Relaxed structures from a DFT study of one H2O molecule in silicon-rich hydrogenated amorphous silicon nitride (SiN:H) with 13% H (modelled as Si52N56H16)

They can include metastable forms, forms that only their symmetry keeps from distorting, and reference structures, such as a clean host or a free molecule. Many lattices were held, and may come from another functional. Learned potentials proposed many of the starting structures, and made any amorphous part.

A cell of the film with one added H2O (18 H, 56 N, 1 O and 52 Si atoms), relaxed in r2SCAN+rVV10:
127
Lattice="11.4863 -0.1544 0.0192 -0.1547 11.3908 0.1011 0.0189 0.1016 11.1727" pbc="T T T"
H 4.147 8.025 0.097
N 4.786 5.565 0.246
Si 7.388 6.882 0.188
Si 5.038 3.812 0.455
Si 2.102 3.22 0.565
H 7.659 5.52 0.668
N 8.945 10.435 0.773
Si 0.844 10.027 0.907
H 4.264 10.377 0.922
N 1.512 1.624 0.951
N -0.07 6.669 1.041
Si 4.74 7.112 1.111
Si 9.421 8.87 1.262
N 6.377 7.581 1.424
N 7.901 1.465 1.485
Si 10.425 5.195 1.723
N 11.079 8.995 1.693
Si 7.993 11.202 1.995
N 4.766 3.422 2.116
N 2.034 3.925 2.099
Si 4.882 10.78 2.213
Si 0.356 7.742 2.331
N 6.548 10.279 2.257
N 1.771 10.64 2.284
H 7.518 3.8 2.414
Si 1.797 0.93 2.595
H 8.226 5.369 2.591
Si 4.834 1.728 2.743
N 8.654 8.408 2.722
Si 6.946 8.638 2.697
N 9.158 5.69 2.835
N 2.003 7.983 2.756
Si 7.769 2.427 2.886
Si 0.523 4.162 2.911
Si 3.507 4.445 2.866
Si 3.395 6.862 2.912
H 8.759 11.186 3.252
N 3.254 1.412 3.541
Si 2.311 9.567 3.509
N 4.061 9.836 3.508
N 6.32 1.863 3.663
Si 9.333 7.152 3.738
N 11.055 7.181 3.794
N 0.53 1.018 3.883
N 9.169 2.321 3.891
Si 10.939 2.286 4.052
N 6.42 8.404 4.309
N 1.154 4.937 4.353
N 4.039 7.244 4.463
Si 4.799 8.794 4.66
H 8.953 2.832 4.754
H 6.641 5.837 4.762
Si 2.666 4.091 4.95
Si 0.428 6.39 4.915
N 1.413 9.875 5.059
Si 0.892 0.051 5.328
Si 3.172 1.833 5.268
Si 6.363 2.079 5.341
N 8.688 7.32 5.346
Si 6.98 7.141 5.395
N 10.979 2.795 5.734
H 6.861 3.446 5.664
N 1.649 7.256 5.698
H 7.334 1.1 5.884
N 4.79 1.721 5.926
Si 3.326 6.737 5.942
N 10.705 5.839 6.094
N 2.145 0.848 6.293
N 3.205 5.038 6.252
N 4.634 9.23 6.317
N 10.976 -0.082 6.448
Si 1.146 8.702 6.39
H 5.089 10.107 6.571
Si 11.255 4.305 6.662
Si 9.825 7.229 6.665
Si 10.789 1.577 6.923
N 10.914 8.569 6.851
N 6.395 7.143 7.05
Si 1.909 5.101 7.422
Si 4.78 7.85 7.401
Si 4.985 1.423 7.619
H 7.582 11.333 7.74
H 10.395 4.158 7.84
Si 10.774 10.031 7.833
H 8.468 4.347 7.912
Si 2.032 1.283 8.013
N 9.501 1.876 8.046
N 1.926 8.704 8.007
H 4.951 11.373 7.993
N 0.533 2.117 8.081
N 6.469 2.172 8.164
N 9.008 7.207 8.221
N 3.567 2.063 8.307
N 7.594 4.742 8.256
Si 7.44 6.47 8.285
Si 7.924 1.207 8.363
Si 2.303 7.056 8.593
O 5.691 9.191 8.736
N 2.15 4.22 8.876
N 4.964 4.514 8.925
N 4.02 7.179 8.929
Si 6.455 3.694 8.996
Si 1.25 9.894 9.108
Si 3.603 3.483 9.238
N 9.582 9.916 9.184
Si 10.782 2.219 9.26
H 6.127 8.525 9.337
H 5.011 9.621 9.283
N 1.905 0.152 9.385
Si 9.65 8.133 9.601
Si 5.006 6.068 9.75
N 6.616 6.821 9.779
N 1.23 6.423 9.882
N 10.993 3.729 10.033
N 8.1 0.941 10.055
Si 1.08 4.672 10.137
H 9.006 5.252 10.256
N 10.805 0.918 10.377
Si 9.29 11.212 10.414
Si 0.233 7.569 10.64
N 1.178 9.078 10.685
N 6.509 3.309 10.758
Si 0.93 0.64 10.857
N 3.651 3.189 10.925
Si 9.595 4.128 11.018
Si 7.914 2.326 11.131
N 8.805 7.956 11.117

A cell of the film with one added H2O (18 H, 56 N, 1 O and 52 Si atoms), relaxed in r2SCAN+rVV10:
127
Lattice="11.4863 -0.1544 0.0192 -0.1547 11.3908 0.1011 0.0189 0.1016 11.1727" pbc="T T T"
H 4.156 8.033 0.084
N 4.771 5.564 0.24
Si 7.399 6.862 0.186
Si 5.042 3.815 0.47
Si 2.108 3.197 0.577
H 7.686 5.515 0.71
N 8.934 10.41 0.748
Si 0.86 10.013 0.923
N 1.537 1.598 0.962
N -0.053 6.66 1.048
H 4.212 10.392 0.97
Si 4.737 7.113 1.091
Si 9.425 8.858 1.259
N 6.378 7.55 1.431
N 7.821 1.428 1.507
Si 10.411 5.206 1.716
N 11.081 8.989 1.699
Si 7.966 11.161 1.953
N 4.766 3.421 2.134
N 1.995 3.886 2.12
Si 4.87 10.763 2.244
Si 0.361 7.738 2.336
N 6.526 10.246 2.257
N 1.776 10.627 2.312
Si 1.825 0.921 2.614
H 7.837 3.732 2.579
H 8.216 5.456 2.557
N 8.646 8.407 2.721
Si 6.936 8.609 2.688
Si 4.871 1.719 2.755
N 9.158 5.708 2.847
N 2.005 7.978 2.766
Si 0.468 4.144 2.911
Si 3.473 4.427 2.871
Si 3.391 6.851 2.888
Si 7.852 2.324 2.975
H 8.743 11.074 3.192
Si 2.313 9.555 3.533
N 3.291 1.401 3.55
N 4.062 9.823 3.556
N 6.341 1.908 3.745
Si 9.341 7.173 3.745
N 11.056 7.193 3.802
N 0.594 1.026 3.926
N 9.221 1.931 3.936
Si 10.932 2.248 4.105
N 1.101 4.929 4.344
N 6.428 8.41 4.325
N 4.043 7.214 4.447
H 8.939 1.204 4.609
H 6.791 0.28 4.668
H 6.715 5.863 4.75
Si 4.796 8.765 4.694
H 5.532 4.197 4.825
Si 2.585 4.065 4.927
Si 0.4 6.38 4.92
N 1.432 9.859 5.086
H 7.213 10.256 5.079
Si 6.018 2.846 5.168
Si 3.148 1.851 5.27
Si 0.934 0.045 5.359
Si 7.019 7.152 5.407
N 8.713 7.376 5.358
O 7.05 11.131 5.473
N 1.637 7.233 5.699
N 11.012 2.789 5.77
N 4.767 1.944 5.928
H 7.286 2.968 5.906
Si 3.284 6.664 5.882
N 10.685 5.836 6.103
N 3.159 4.988 6.232
N 2.195 0.828 6.322
Si 1.159 8.684 6.408
N 4.663 9.132 6.386
N 11.01 -0.081 6.468
Si 11.239 4.306 6.688
Si 9.838 7.238 6.682
H 5.185 9.971 6.651
N 10.932 8.566 6.865
Si 10.831 1.576 6.96
N 6.42 7.121 7.06
Si 4.746 7.648 7.309
Si 1.906 5.085 7.443
H 7.773 -0.016 7.62
Si 5.04 1.458 7.562
H 8.43 4.305 7.811
Si 10.803 10.027 7.849
H 5.004 11.389 7.823
H 10.385 4.163 7.869
Si 2.083 1.264 8.046
N 1.938 8.679 8.017
N 9.543 1.874 8.079
N 0.578 2.102 8.117
N 6.498 2.173 8.19
N 7.608 4.727 8.238
N 9.021 7.208 8.231
N 3.619 2.026 8.345
Si 7.466 6.455 8.31
Si 7.953 1.221 8.377
Si 2.34 7.052 8.606
N 2.171 4.199 8.887
N 4.973 4.509 8.928
N 4.092 7.214 8.905
Si 6.474 3.695 9.011
Si 1.282 9.877 9.124
N 9.607 9.911 9.188
Si 10.817 2.209 9.29
Si 3.626 3.46 9.251
N 1.93 0.13 9.408
Si 9.664 8.128 9.61
Si 5.048 6.068 9.752
N 6.657 6.742 9.799
N 1.274 6.414 9.899
N 8.123 0.947 10.07
N 11.011 3.725 10.06
Si 1.106 4.657 10.153
H 8.985 5.211 10.246
N 10.83 0.904 10.401
Si 9.308 11.21 10.41
Si 0.257 7.557 10.644
N 1.199 9.061 10.701
N 6.52 3.321 10.778
Si 0.955 0.617 10.87
N 3.663 3.181 10.944
Si 9.595 4.117 11.031
N 8.824 7.931 11.126
Si 7.906 2.312 11.163

A cell of the film with one added H2O (18 H, 56 N, 1 O and 52 Si atoms), relaxed in r2SCAN+rVV10:
127
Lattice="11.4863 -0.1544 0.0192 -0.1547 11.3908 0.1011 0.0189 0.1016 11.1727" pbc="T T T"
H 4.136 8.041 0.099
N 4.762 5.577 0.239
Si 7.395 6.886 0.184
Si 5.035 3.824 0.45
Si 2.105 3.221 0.564
H 7.687 5.548 0.728
N 8.944 10.44 0.774
Si 0.848 10.032 0.909
N 1.512 1.628 0.954
N -0.058 6.67 1.038
H 4.249 10.361 0.969
Si 4.742 7.123 1.102
Si 9.421 8.872 1.26
N 6.373 7.591 1.422
N 7.898 1.47 1.482
Si 10.423 5.202 1.719
N 11.081 8.998 1.692
Si 7.996 11.208 1.999
N 4.765 3.433 2.113
N 2.032 3.932 2.095
Si 4.883 10.785 2.245
Si 0.361 7.747 2.328
N 6.55 10.287 2.268
N 1.776 10.642 2.29
H 7.527 3.807 2.409
Si 1.798 0.933 2.596
H 8.232 5.388 2.588
Si 4.835 1.74 2.743
N 8.652 8.413 2.722
Si 6.943 8.641 2.699
N 9.166 5.694 2.847
N 2.007 7.992 2.758
Si 7.771 2.435 2.884
Si 0.516 4.161 2.902
Si 3.503 4.454 2.863
Si 3.398 6.874 2.901
H 8.765 11.196 3.254
N 3.255 1.416 3.537
Si 2.313 9.573 3.52
N 4.062 9.852 3.556
N 6.321 1.876 3.662
Si 9.338 7.162 3.737
N 11.059 7.19 3.792
N 0.532 1.019 3.887
N 9.169 2.322 3.891
Si 10.939 2.287 4.054
N 1.142 4.935 4.347
N 6.421 8.41 4.319
N 4.037 7.252 4.458
Si 4.805 8.799 4.697
H 8.952 2.831 4.755
H 6.653 5.847 4.771
Si 2.645 4.07 4.935
Si 0.415 6.385 4.911
N 1.414 9.873 5.068
Si 0.891 0.052 5.333
Si 3.172 1.826 5.266
Si 6.359 2.091 5.341
N 8.7 7.338 5.348
Si 6.999 7.151 5.4
N 10.98 2.799 5.737
H 6.854 3.458 5.664
N 1.638 7.247 5.7
H 7.334 1.113 5.881
N 4.787 1.727 5.923
Si 3.292 6.696 5.894
N 10.697 5.839 6.093
N 3.187 5.012 6.239
N 2.145 0.847 6.296
Si 1.148 8.699 6.397
N 4.662 9.167 6.39
N 10.976 -0.079 6.453
Si 11.251 4.31 6.671
Si 9.83 7.234 6.671
H 5.125 10.018 6.713
Si 10.79 1.581 6.927
N 10.92 8.572 6.855
N 6.414 7.134 7.061
Si 4.755 7.689 7.324
Si 1.913 5.105 7.432
Si 4.986 1.408 7.617
H 7.592 11.339 7.735
H 10.388 4.162 7.844
H 8.408 4.304 7.771
Si 10.787 10.034 7.838
Si 2.034 1.287 8.017
N 1.932 8.7 8.007
H 4.961 11.359 7.987
N 9.503 1.884 8.051
N 0.534 2.125 8.083
N 6.468 2.174 8.161
N 7.602 4.73 8.223
N 9.018 7.212 8.225
N 3.571 2.062 8.306
Si 7.46 6.463 8.305
Si 7.925 1.214 8.357
Si 2.34 7.074 8.601
N 2.151 4.216 8.877
N 4.958 4.523 8.919
N 4.092 7.241 8.918
Si 6.457 3.705 8.984
Si 1.267 9.898 9.11
Si 3.607 3.482 9.236
N 9.602 9.924 9.19
Si 10.785 2.234 9.263
N 1.898 0.162 9.39
Si 9.651 8.141 9.604
Si 5.046 6.078 9.749
O 6.029 9.757 9.661
N 6.66 6.717 9.801
N 1.265 6.435 9.886
N 10.997 3.747 10.033
N 8.087 0.933 10.054
Si 1.09 4.679 10.14
H 6.324 10.561 10.119
H 8.987 5.253 10.246
H 5.338 9.373 10.223
N 10.801 0.934 10.383
Si 9.296 11.216 10.415
Si 0.246 7.575 10.636
N 1.19 9.084 10.688
N 6.508 3.321 10.752
Si 0.925 0.646 10.859
N 3.654 3.188 10.924
Si 9.59 4.142 11.011
Si 7.911 2.334 11.128
N 8.82 7.954 11.122

A cell of the film with one added H2O (18 H, 56 N, 1 O and 52 Si atoms), relaxed in r2SCAN+rVV10:
127
Lattice="11.4863 -0.1544 0.0192 -0.1547 11.3908 0.1011 0.0189 0.1016 11.1727" pbc="T T T"
N 4.757 5.578 0.231
Si 7.393 6.892 0.187
Si 5.044 3.834 0.442
Si 2.11 3.223 0.554
H 7.684 5.544 0.703
N 8.939 10.45 0.775
N 1.536 1.622 0.944
Si 0.848 10.033 0.911
N -0.059 6.675 1.037
Si 4.736 7.135 1.089
H 4.183 10.208 1.055
Si 9.415 8.885 1.263
N 6.372 7.581 1.43
N 7.883 1.479 1.479
Si 10.421 5.207 1.714
N 11.077 9.002 1.689
Si 7.97 11.213 1.988
N 4.757 3.418 2.096
N 2.031 3.933 2.085
Si 4.863 10.756 2.24
Si 0.358 7.751 2.327
N 6.535 10.279 2.266
N 1.771 10.642 2.295
H 7.509 3.813 2.425
Si 1.8 0.932 2.598
H 8.229 5.386 2.585
Si 4.829 1.718 2.734
N 8.648 8.419 2.724
Si 6.937 8.641 2.701
N 9.162 5.699 2.839
N 2.003 7.994 2.757
Si 7.759 2.435 2.884
Si 0.514 4.163 2.893
Si 3.504 4.448 2.856
Si 3.395 6.872 2.888
H 8.737 11.204 3.246
N 3.251 1.416 3.537
Si 2.31 9.573 3.526
N 4.051 9.857 3.59
N 6.31 1.864 3.656
Si 9.333 7.166 3.734
N 11.054 7.192 3.789
N 0.526 1.021 3.881
N 9.163 2.329 3.887
Si 10.933 2.289 4.047
N 1.141 4.935 4.34
N 6.414 8.408 4.323
N 4.037 7.237 4.447
H 8.947 2.841 4.749
Si 4.796 8.789 4.699
H 6.65 5.841 4.777
Si 2.643 4.061 4.929
Si 0.41 6.384 4.903
N 1.4 9.872 5.065
Si 0.884 0.052 5.327
Si 3.18 1.818 5.268
Si 6.359 2.065 5.339
N 8.695 7.34 5.346
Si 6.996 7.149 5.398
N 10.98 2.803 5.73
H 6.864 3.43 5.655
N 1.633 7.248 5.693
H 7.333 1.081 5.87
N 4.791 1.706 5.93
Si 3.284 6.686 5.878
N 10.692 5.842 6.088
N 3.175 5.008 6.234
N 2.142 0.842 6.288
N 10.972 -0.077 6.448
Si 1.14 8.7 6.391
N 4.639 9.15 6.392
Si 11.243 4.312 6.665
Si 9.826 7.238 6.668
H 5.061 10.027 6.698
Si 10.79 1.584 6.919
N 10.914 8.576 6.854
N 6.409 7.14 7.061
Si 4.739 7.667 7.311
Si 1.9 5.112 7.423
Si 4.996 1.405 7.636
H 10.384 4.164 7.841
H 8.434 4.329 7.811
Si 10.777 10.04 7.835
H 7.587 11.342 7.752
Si 2.035 1.293 8.002
N 9.507 1.886 8.04
N 1.92 8.703 8.002
H 4.967 11.346 7.964
N 0.536 2.124 8.077
N 6.479 2.188 8.141
N 7.605 4.745 8.231
N 9.015 7.22 8.224
N 3.563 2.084 8.275
Si 7.457 6.474 8.306
Si 7.927 1.222 8.365
Si 2.326 7.077 8.595
N 2.147 4.228 8.871
N 4.963 4.541 8.904
N 4.078 7.243 8.906
Si 6.458 3.711 8.975
Si 1.258 9.9 9.104
Si 3.608 3.504 9.206
N 9.591 9.929 9.188
Si 10.786 2.229 9.258
N 1.926 0.159 9.384
Si 9.651 8.147 9.606
Si 5.041 6.096 9.746
N 6.649 6.767 9.796
N 1.256 6.437 9.883
N 10.997 3.742 10.033
N 8.127 0.969 10.051
Si 1.085 4.681 10.136
H 9.005 5.267 10.243
H 4.19 11.291 10.35
O 4.996 0.598 10.424
N 10.82 0.926 10.374
Si 9.294 11.229 10.417
Si 0.242 7.579 10.637
H 4.441 1.364 10.674
N 6.509 3.337 10.741
N 1.188 9.088 10.685
Si 0.937 0.643 10.855
N 3.666 3.175 10.899
Si 9.588 4.144 11.012
Si 7.903 2.338 11.125
N 8.813 7.966 11.122
H 4.17 8.14 11.242

A cell of the film with one added H2O (18 H, 56 N, 1 O and 52 Si atoms), relaxed in r2SCAN+rVV10:
127
Lattice="11.4863 -0.1544 0.0192 -0.1547 11.3908 0.1011 0.0189 0.1016 11.1727" pbc="T T T"
Si 7.841 2.13 0.046
Si 9.655 3.707 0.137
H 4.097 8.042 0.108
Si 7.372 6.947 0.19
N 4.769 5.593 0.27
Si 5.041 3.843 0.505
Si 2.11 3.234 0.633
H 7.677 5.61 0.706
N 8.928 10.448 0.815
N 1.5 1.644 1.002
Si 0.857 10.042 0.956
H 4.23 10.402 1.009
N 11.395 6.53 1.08
Si 4.712 7.148 1.117
Si 9.415 8.878 1.268
N 6.343 7.617 1.43
N 7.763 1.392 1.568
N 11.073 9.009 1.722
Si 10.45 5.205 1.784
Si 7.968 11.161 2.06
N 4.766 3.453 2.168
N 2.033 3.921 2.176
N 6.52 10.267 2.326
N 1.76 10.663 2.345
Si 4.868 10.797 2.288
H 7.555 3.766 2.4
Si 0.341 7.754 2.356
Si 1.794 0.952 2.649
H 8.221 5.362 2.577
N 8.629 8.395 2.719
Si 6.917 8.629 2.72
Si 4.836 1.753 2.806
N 1.983 8.003 2.797
Si 7.747 2.405 2.936
Si 3.505 4.469 2.923
N 9.148 5.67 2.857
Si 3.379 6.888 2.926
Si 0.521 4.181 2.976
H 8.755 11.147 3.303
N 3.255 1.43 3.596
Si 2.293 9.586 3.563
N 4.04 9.86 3.593
Si 9.309 7.149 3.73
N 6.299 1.926 3.755
N 11.03 7.178 3.817
N 0.532 1.05 3.94
N 9.159 2.282 3.922
Si 10.922 2.303 4.098
N 6.388 8.393 4.332
N 1.128 4.943 4.43
N 4.011 7.253 4.489
H 6.629 5.823 4.742
Si 4.781 8.802 4.721
H 8.913 2.682 4.833
Si 2.646 4.079 5
Si 0.385 6.404 4.962
N 1.404 9.895 5.108
Si 3.177 1.828 5.327
N 8.657 7.325 5.322
Si 0.886 0.073 5.379
Si 6.328 2.198 5.424
Si 6.957 7.124 5.385
H 6.702 3.608 5.728
N 1.608 7.272 5.735
N 10.941 2.829 5.783
Si 3.248 6.708 5.92
H 7.402 1.325 5.95
N 4.789 1.712 6.003
N 10.667 5.883 6.166
N 2.145 0.855 6.349
N 3.169 5.03 6.302
Si 1.127 8.726 6.436
N 4.637 9.177 6.413
N 10.969 -0.05 6.488
Si 9.77 7.324 6.649
Si 11.243 4.339 6.703
H 5.077 10.044 6.721
N 10.9 8.621 6.859
Si 10.779 1.602 6.968
N 6.344 7.096 7.033
Si 4.706 7.684 7.33
Si 1.897 5.121 7.495
H 7.71 -0.006 7.643
Si 4.992 1.437 7.702
H 8.266 4.35 7.677
H 10.405 4.173 7.907
Si 10.763 10.065 7.88
N 1.905 8.717 8.047
Si 2.029 1.3 8.067
N 9.498 1.893 8.099
N 0.529 2.14 8.117
N 8.879 7.436 8.125
H 4.988 11.389 8.111
N 6.476 2.226 8.214
N 7.643 4.8 8.346
Si 7.416 6.543 8.296
Si 7.917 1.235 8.404
N 3.565 2.083 8.366
Si 2.321 7.096 8.649
N 2.136 4.231 8.944
H 10.388 5.67 8.886
N 4.072 7.249 8.929
N 4.961 4.537 8.98
Si 6.472 3.741 9.065
Si 1.251 9.914 9.163
N 9.559 9.969 9.198
Si 10.787 2.198 9.31
Si 3.6 3.502 9.298
N 1.896 0.179 9.434
Si 9.66 8.156 9.595
O 10.112 6.029 9.746
Si 5.031 6.108 9.781
N 6.63 6.803 9.802
N 1.284 6.465 9.95
H 9.374 5.414 10.047
N 8.071 0.921 10.089
N 11.013 3.652 10.172
Si 1.089 4.702 10.226
N 10.796 0.899 10.418
Si 9.274 11.205 10.444
H 8.647 4.669 10.652
Si 0.234 7.622 10.657
N 1.232 9.107 10.746
N 6.525 3.319 10.818
Si 0.923 0.65 10.907
N 3.655 3.203 10.985
N 8.808 7.992 11.117

A cell of the film with one added H2O (18 H, 56 N, 1 O and 52 Si atoms), relaxed in r2SCAN+rVV10:
127
Lattice="11.4863 -0.1544 0.0192 -0.1547 11.3908 0.1011 0.0189 0.1016 11.1727" pbc="T T T"
H 9.74 6.542 0.113
N 4.755 5.582 0.191
Si 5.047 3.825 0.429
Si 2.116 3.207 0.553
H 7.428 5.793 0.594
N 9.02 10.485 0.817
N 1.522 1.604 0.924
Si 0.83 9.996 0.872
H 4.273 10.357 0.945
H 8.509 6.089 1.015
Si 4.607 7.138 1.044
O 9.498 6.386 1.053
N 0.334 6.487 1.063
Si 9.374 8.862 1.222
N 6.202 7.758 1.325
N 7.873 1.45 1.487
N 11.066 8.84 1.544
Si 10.486 5.129 1.809
Si 8.018 11.21 2.021
N 4.79 3.432 2.093
N 2.066 3.848 2.116
Si 4.9 10.788 2.22
Si 0.421 7.672 2.298
N 6.571 10.307 2.281
N 1.716 10.62 2.274
H 7.533 3.796 2.387
Si 1.791 0.923 2.573
Si 4.843 1.732 2.726
N 8.603 8.297 2.659
Si 6.909 8.648 2.667
N 2.023 8.007 2.78
Si 7.763 2.418 2.879
Si 0.565 4.123 2.924
Si 3.522 4.43 2.856
Si 3.372 6.847 2.889
H 8.437 4.915 3.2
N 9.302 5.447 3.202
H 8.776 11.179 3.284
N 3.263 1.388 3.519
Si 2.308 9.579 3.505
N 4.059 9.857 3.528
N 6.314 1.883 3.666
Si 9.338 7.08 3.751
N 11.066 7.2 3.755
N 0.532 1.016 3.871
N 9.162 2.293 3.882
Si 10.933 2.279 4.043
N 6.403 8.4 4.281
N 1.17 4.916 4.359
N 4.051 7.222 4.427
H 6.691 5.841 4.706
Si 4.789 8.787 4.659
H 8.948 2.79 4.754
Si 2.675 4.046 4.932
Si 0.411 6.376 4.883
N 1.41 9.879 5.045
Si 0.893 0.054 5.311
Si 3.192 1.794 5.253
Si 6.363 2.091 5.345
Si 6.998 7.149 5.349
N 8.694 7.369 5.341
N 10.965 2.803 5.721
H 6.812 3.474 5.671
N 1.636 7.251 5.653
H 7.374 1.146 5.871
N 4.804 1.668 5.927
Si 3.277 6.678 5.853
N 10.708 5.859 6.094
N 3.203 4.998 6.229
N 2.154 0.831 6.279
N 10.977 -0.073 6.421
Si 1.145 8.701 6.355
N 4.633 9.159 6.35
Si 11.245 4.314 6.65
Si 9.828 7.253 6.652
H 5.045 10.039 6.658
N 10.921 8.583 6.834
Si 10.787 1.581 6.904
N 6.382 7.122 6.99
Si 4.719 7.671 7.27
Si 1.913 5.077 7.405
Si 5.004 1.394 7.627
H 7.586 11.334 7.716
H 10.387 4.162 7.83
Si 10.814 10.053 7.806
H 8.495 4.376 7.925
Si 2.039 1.276 7.995
N 9.507 1.871 8.039
N 1.934 8.702 7.952
H 4.991 11.344 8.036
N 0.542 2.111 8.052
N 6.482 2.172 8.16
N 7.609 4.764 8.248
Si 7.426 6.491 8.245
N 8.986 7.25 8.194
N 3.579 2.046 8.292
Si 7.933 1.198 8.356
Si 2.3 7.065 8.524
N 2.161 4.207 8.863
N 4.966 4.506 8.893
N 4.036 7.222 8.852
Si 6.473 3.705 8.983
Si 1.292 9.89 9.073
N 9.631 9.968 9.15
Si 10.8 2.218 9.236
Si 3.612 3.466 9.221
N 1.91 0.153 9.369
Si 9.591 8.214 9.559
Si 4.98 6.072 9.689
N 6.539 6.84 9.671
N 1.226 6.428 9.779
N 8.092 0.903 10.046
N 11.02 3.715 10.017
Si 1.099 4.683 10.129
N 10.818 0.931 10.364
H 8.936 5.059 10.408
Si 9.311 11.226 10.42
N 1.25 9.073 10.645
N 6.533 3.322 10.746
Si 0.35 7.548 10.704
Si 0.933 0.626 10.835
N 3.668 3.176 10.909
N 8.561 8.229 10.945
Si 7.914 2.285 11.121
Si 9.661 3.953 11.103
Si 7.171 7.276 11.19
H 3.939 8.084 11.214

A cell of the film (16 H, 56 N and 52 Si atoms), relaxed in r2SCAN+rVV10:
124
Lattice="11.4863 -0.1544 0.0192 -0.1547 11.3908 0.1011 0.0189 0.1016 11.1727" pbc="T T T"
N 4.771 5.582 0.234
Si 7.391 6.894 0.184
Si 5.038 3.829 0.448
Si 2.107 3.22 0.56
H 7.679 5.547 0.705
N 8.945 10.446 0.776
N 1.52 1.624 0.95
Si 0.85 10.03 0.907
N -0.057 6.67 1.036
H 4.251 10.357 0.96
Si 4.739 7.138 1.087
Si 9.421 8.879 1.26
N 6.374 7.595 1.423
N 7.897 1.477 1.487
Si 10.423 5.204 1.715
N 11.081 8.999 1.69
Si 7.992 11.213 1.998
N 4.765 3.432 2.11
N 2.03 3.929 2.092
Si 4.882 10.783 2.232
Si 0.36 7.747 2.325
N 6.55 10.29 2.274
N 1.775 10.641 2.288
H 7.52 3.812 2.42
Si 1.801 0.931 2.595
H 8.228 5.392 2.576
Si 4.837 1.737 2.74
N 8.652 8.417 2.722
Si 6.943 8.645 2.698
N 9.162 5.698 2.836
N 2.004 7.991 2.753
Si 7.768 2.439 2.89
Si 0.514 4.159 2.898
Si 3.502 4.453 2.857
Si 3.397 6.872 2.884
H 8.764 11.2 3.252
N 3.258 1.412 3.538
Si 2.313 9.571 3.515
N 4.061 9.849 3.549
N 6.318 1.877 3.667
Si 9.335 7.163 3.732
N 11.056 7.186 3.788
N 0.533 1.019 3.886
N 9.167 2.325 3.895
Si 10.938 2.285 4.052
N 1.141 4.929 4.345
N 6.419 8.408 4.317
N 4.036 7.243 4.442
Si 4.8 8.791 4.684
H 8.953 2.831 4.761
H 6.65 5.843 4.772
Si 2.647 4.061 4.93
Si 0.412 6.38 4.905
N 1.413 9.871 5.063
Si 0.892 0.05 5.331
Si 3.18 1.814 5.269
Si 6.362 2.075 5.348
N 8.698 7.337 5.344
Si 6.998 7.149 5.394
N 10.982 2.797 5.734
H 6.844 3.445 5.679
N 1.635 7.245 5.691
H 7.347 1.103 5.88
N 4.794 1.69 5.934
Si 3.286 6.687 5.875
N 10.695 5.837 6.089
N 3.183 5.007 6.233
N 2.147 0.841 6.296
Si 1.145 8.697 6.39
N 4.643 9.156 6.378
N 10.977 -0.081 6.451
Si 11.249 4.308 6.667
Si 9.829 7.234 6.667
H 5.072 10.029 6.686
N 10.917 8.571 6.85
Si 10.792 1.579 6.924
N 6.41 7.14 7.056
Si 4.74 7.67 7.305
Si 1.91 5.103 7.426
Si 4.992 1.405 7.633
H 10.387 4.16 7.84
H 8.435 4.324 7.822
Si 10.783 10.033 7.836
H 7.585 11.338 7.752
Si 2.035 1.286 8.016
N 9.505 1.88 8.046
N 1.926 8.698 8.001
H 4.971 11.353 8.034
N 0.536 2.124 8.08
N 6.471 2.176 8.165
N 7.601 4.739 8.232
N 9.016 7.216 8.221
N 3.573 2.062 8.307
Si 7.456 6.471 8.303
Si 7.927 1.217 8.369
Si 2.33 7.072 8.594
N 2.152 4.216 8.872
N 4.962 4.531 8.916
N 4.082 7.235 8.899
Si 6.457 3.708 8.987
Si 1.264 9.896 9.106
Si 3.61 3.488 9.233
N 9.594 9.925 9.188
Si 10.786 2.229 9.261
N 1.902 0.158 9.385
Si 9.654 8.141 9.604
Si 5.042 6.091 9.746
N 6.65 6.767 9.791
N 1.261 6.432 9.882
N 10.996 3.743 10.029
N 8.106 0.954 10.059
Si 1.089 4.676 10.136
H 8.997 5.261 10.247
N 10.81 0.93 10.38
Si 9.295 11.223 10.418
Si 0.246 7.573 10.634
N 1.187 9.082 10.684
N 6.51 3.326 10.752
Si 0.933 0.642 10.855
N 3.657 3.195 10.92
Si 9.592 4.143 11.011
Si 7.913 2.34 11.132
N 8.816 7.963 11.12
H 4.165 8.145 11.246
